Relaxed structures from a DFT study of interstitial H in amorphous In-Ga-Zn oxide (In:Ga:Zn = 1:1:2)

They can include metastable forms and reference structures, such as a clean host or a free molecule. Learned potentials proposed many of the starting structures, and made any amorphous part.

A periodic cell (Ga18HIn18O90Zn36, charge -1), relaxed in HSE06:
163
Lattice="12.6079 0 0 0 12.6079 0 0 0 12.6079" pbc="T T T"
O 1.757 6.187 0.005
Zn 5.335 11.922 0.028
O 9.845 0.182 0.107
Zn 7.743 3.63 0.145
O 11.018 9.71 0.112
O 3.312 11.91 0.114
O 11.714 6.944 0.243
O 5.23 9.844 0.193
O 8.271 9.387 0.389
O 1.472 10.038 0.355
In 2.672 1.213 0.591
In 9.882 7.922 0.666
O 7.196 12.025 0.748
O 2.534 3.339 0.796
Zn 11.725 0.47 0.893
O 7.688 5.422 1.023
Ga 6.202 6.428 1.037
Zn 3.053 6.809 1.233
Ga 12.486 9.948 1.215
Ga 8.439 0.661 1.325
O 12.535 4.433 1.348
Ga 0.369 6.209 1.291
Zn 3.485 10.252 1.301
Ga 10.743 3.865 1.402
Zn 6.785 10.12 1.475
O 4.543 1.529 1.629
O 8.081 2.416 1.601
O 4.586 5.756 1.69
O 11.293 2.148 1.791
In 4.55 3.645 1.77
O 12.019 11.508 2.043
O 6.248 7.832 2.236
O 3.342 8.441 2.312
O 1.51 1.181 2.571
In 1.023 3.171 2.584
O 12.472 8.722 2.569
O 9.953 4.866 2.66
O 1.553 6.375 2.705
O 9.609 8.048 2.662
O 4.562 11.184 2.742
O 9.331 0.208 2.868
Zn 8.055 4.875 2.866
Ga 4.832 0.363 3.061
O 6.121 3.855 3.304
Ga 4.73 7.71 3.335
Zn 1.592 8.293 3.327
Zn 7.27 2.255 3.432
O 2.941 3.728 3.418
O 7.282 10.243 3.386
O 6.521 0.554 3.711
In 10.483 1.782 3.696
In 7.75 8.252 3.7
Ga 11.006 8.381 3.81
Ga 12.104 11.346 3.86
Zn 8.067 11.918 3.964
O 12.077 3.423 4.082
Zn 10.953 5.095 4.247
Zn 2.537 5.474 4.159
Ga 1.821 0.478 4.273
O 7.513 6.175 4.287
O 3.649 0.776 4.441
O 8.834 2.829 4.42
Zn 5.51 10.629 4.411
O 1.302 11.322 4.391
O 11.69 6.856 4.538
O 11.705 0.353 4.602
O 4.29 6.342 4.597
O 5.411 8.704 4.715
O 11.158 10 4.718
Zn 3.503 2.624 4.915
In 5.862 4.949 5.065
O 1.844 8.266 5.199
O 9.117 8.275 5.281
O 1.58 1.923 5.633
O 1.418 5.025 5.78
O 8.835 11.81 5.77
Zn 1.824 10.163 5.944
In 8.76 6.395 6.038
In 0.53 6.933 6.027
Zn 9.571 10.013 6.017
In 12.561 3.266 6.056
O 10.158 4.859 6.054
O 5.576 11.594 6.085
Zn 10.592 0.043 6.176
O 4.53 3.671 6.174
In 4.45 7.983 6.439
O 10.739 1.986 6.489
In 8.787 3.114 6.474
O 7.22 4.928 6.703
Zn 7.188 12.509 6.735
O 7.205 1.818 6.934
O 3.527 9.774 6.887
H 12.085 9.969 6.863
Zn 3.079 4.788 6.978
Ga 4.136 11.637 7.223
O 2.175 11.975 7.173
O 0.331 9.821 7.29
O 6.395 7.864 7.38
O 3.253 6.633 7.487
In 2.181 1.449 7.611
Zn 5.497 2.379 7.565
O 11.959 7.03 7.658
O 11.066 11.699 7.795
O 9.345 9.542 7.924
O 4.169 0.953 7.964
O 12.163 3.776 8.004
Zn 10.621 5.121 8.133
O 9.067 6.579 8.139
Zn 7.313 9.379 8.059
O 2.478 3.484 8.334
Zn 10.401 8.009 8.436
O 7.546 11.326 8.357
O 9.358 3.446 8.488
In 7.002 6.14 8.478
In 10.95 1.885 8.59
In 0.446 11.581 8.619
O 0.458 1.112 8.786
Zn 0.692 8.151 8.767
Ga 9.434 11.373 8.788
O 4.538 11.037 8.962
Zn 0.93 4.522 9.101
In 2.891 9.683 9.138
O 9.449 0.565 9.272
O 5.207 5.901 9.378
O 5.688 3.011 9.471
Zn 7.778 3.212 9.531
In 3.262 6.602 9.635
O 1.186 6.328 9.744
Zn 3.741 3.136 9.843
Zn 6.27 11.344 9.786
O 11.67 8.401 9.945
Zn 3.805 0.15 9.989
O 11.01 5.327 10.146
O 2.225 11.559 10.056
O 6.605 9.339 10.197
O 7.496 5.073 10.322
O 9.517 10.504 10.524
O 3.751 8.378 10.592
O 12.44 11.181 10.63
Zn 0.817 1.645 10.7
O 11.278 2.094 10.687
O 5.579 0.163 10.915
O 2.89 1.715 10.894
O 3.523 4.819 10.905
Zn 12.183 6.759 10.941
Ga 11.239 9.887 10.89
O 0.703 3.747 11.04
Ga 5.628 5.108 11.004
Zn 9.202 5.601 11.05
Zn 8.244 8.946 11.028
Zn 9.502 1.169 11.084
Ga 11.423 3.836 11.132
Zn 6.027 1.997 11.203
O 7.958 2.328 11.27
O 9.304 7.437 11.375
Ga 5.349 8.638 11.4
Ga 1.487 11.442 11.744
O 5.762 6.867 11.927
Ga 2.102 4.475 12.025
O 5.678 3.727 12.324
O 10.061 4.156 12.345
O 0.78 0.516 12.365
Zn 9.193 11.004 12.575

A periodic cell (Ga18In18O90Zn36), relaxed in r2SCAN:
162
Lattice="12.6079 0 0 0 12.6079 0 0 0 12.6079" pbc="T T T"
Zn 9.062 10.954 0.004
O 9.845 0.105 0.117
Zn 7.837 3.657 0.116
O 1.634 6.28 0.107
O 3.281 11.914 0.123
O 10.924 9.623 0.182
O 5.116 9.806 0.17
Zn 5.336 11.914 0.197
O 11.554 6.831 0.288
O 8.136 9.304 0.345
O 1.456 9.951 0.415
In 9.706 7.813 0.625
In 2.612 1.194 0.714
O 7.236 11.951 0.776
O 2.501 3.362 0.865
O 7.694 5.554 0.925
Zn 11.685 0.381 0.952
Ga 6.157 6.515 0.958
Ga 12.434 9.802 1.24
Ga 8.453 0.632 1.346
Zn 2.992 6.792 1.33
Zn 3.429 10.221 1.312
Ga 10.746 3.851 1.44
O 12.495 4.538 1.513
Ga 0.252 6.374 1.492
Zn 6.701 10.032 1.508
O 4.55 1.52 1.633
O 8.076 2.395 1.561
O 4.592 5.803 1.722
O 11.335 2.126 1.782
In 4.566 3.655 1.802
O 12.078 11.39 2.082
O 6.242 7.894 2.203
O 3.306 8.467 2.381
O 12.48 8.411 2.461
O 1.49 1.18 2.637
O 9.541 7.986 2.644
O 4.671 11.183 2.65
In 1.046 3.211 2.65
O 9.841 4.75 2.708
Zn 7.968 5.003 2.784
O 1.612 6.344 2.825
O 9.389 0.161 2.862
Ga 4.877 0.368 3.082
O 6.198 3.913 3.272
Ga 4.739 7.72 3.325
Zn 7.337 2.299 3.408
Zn 1.595 8.286 3.434
O 7.336 10.277 3.392
O 3.025 3.662 3.508
O 6.578 0.589 3.701
In 10.548 1.715 3.716
In 7.738 8.289 3.766
Ga 10.927 8.268 3.817
Ga 12.18 11.275 3.905
Zn 8.129 11.936 4.024
O 12.069 3.369 4.124
Zn 2.591 5.404 4.226
Ga 1.81 0.457 4.335
Zn 10.889 4.987 4.254
O 7.507 6.217 4.309
Zn 5.584 10.65 4.385
O 3.667 0.705 4.457
O 8.871 2.66 4.506
O 11.678 6.733 4.471
O 1.366 11.268 4.484
O 11.79 0.293 4.638
O 4.287 6.39 4.646
O 5.469 8.719 4.697
O 11.245 9.887 4.674
Zn 3.562 2.531 5.066
In 5.883 4.967 5.066
O 9.241 8.25 5.274
O 1.705 8.364 5.317
O 1.595 1.9 5.681
O 1.42 5 5.826
O 8.932 11.781 5.819
In 0.459 6.875 6.005
O 5.715 11.607 6.047
In 12.578 3.25 6.1
O 10.18 4.803 6.091
In 8.805 6.379 6.056
Zn 9.781 9.979 6.091
Zn 1.874 10.168 6.127
O 4.542 3.77 6.204
Zn 10.703 12.603 6.245
In 4.486 7.943 6.418
In 8.833 3.076 6.522
O 10.813 1.927 6.553
O 7.254 4.883 6.703
Zn 7.297 12.537 6.771
O 3.727 9.808 6.916
Zn 3.066 4.815 7.034
Ga 4.237 11.897 7.092
O 7.276 1.822 7.179
O 2.213 11.935 7.233
O 4.157 1.172 7.42
O 6.404 7.835 7.386
O 3.158 6.704 7.511
Zn 5.53 2.51 7.579
O 11.784 6.969 7.601
In 2.142 1.44 7.698
O 11.148 11.402 7.731
O 9.268 9.479 7.947
Zn 7.242 9.414 8.047
O 12.19 3.772 8.067
O 1.187 9.566 8.141
Zn 10.646 5.12 8.155
O 9.039 6.513 8.179
O 2.465 3.52 8.409
O 7.565 11.346 8.389
In 6.981 6.089 8.476
O 9.395 3.437 8.555
Zn 10.255 7.966 8.603
In 10.996 1.922 8.654
Zn 0.46 7.938 8.738
In 0.412 11.486 8.735
Ga 9.467 11.279 8.786
O 0.449 1.036 8.878
O 4.58 11.472 8.915
In 3.135 9.936 8.958
Zn 0.923 4.52 9.196
O 9.613 0.46 9.273
O 5.151 5.794 9.332
Zn 7.755 3.111 9.497
O 5.617 2.976 9.552
In 3.249 6.548 9.644
O 1.148 6.395 9.764
Zn 6.321 11.508 9.816
Zn 3.688 3.125 9.928
O 11.595 8.343 10.023
O 6.476 9.428 10.144
O 11.002 5.325 10.177
O 2.217 11.425 10.163
O 7.45 5.004 10.318
O 3.669 8.474 10.328
Zn 3.735 0.064 10.367
O 9.455 10.46 10.546
Zn 0.754 1.628 10.802
O 11.287 2.083 10.77
O 12.379 11.138 10.753
O 2.815 1.694 10.919
O 3.453 4.836 10.994
Ga 5.595 5.048 10.991
Zn 9.161 5.594 10.961
Zn 8.109 8.947 10.973
Ga 11.159 9.841 10.973
O 5.584 0.169 11.078
Zn 9.513 1.086 11.09
O 0.667 3.796 11.12
Zn 12.151 6.731 11.069
Ga 11.377 3.84 11.196
Zn 6.033 2.005 11.315
O 7.98 2.274 11.251
O 9.2 7.442 11.25
Ga 5.226 8.681 11.326
O 5.61 6.897 11.848
Ga 1.418 11.375 11.835
Ga 2.019 4.557 12.152
O 0.75 0.471 12.437
O 5.701 3.738 12.374
O 10.001 4.153 12.392
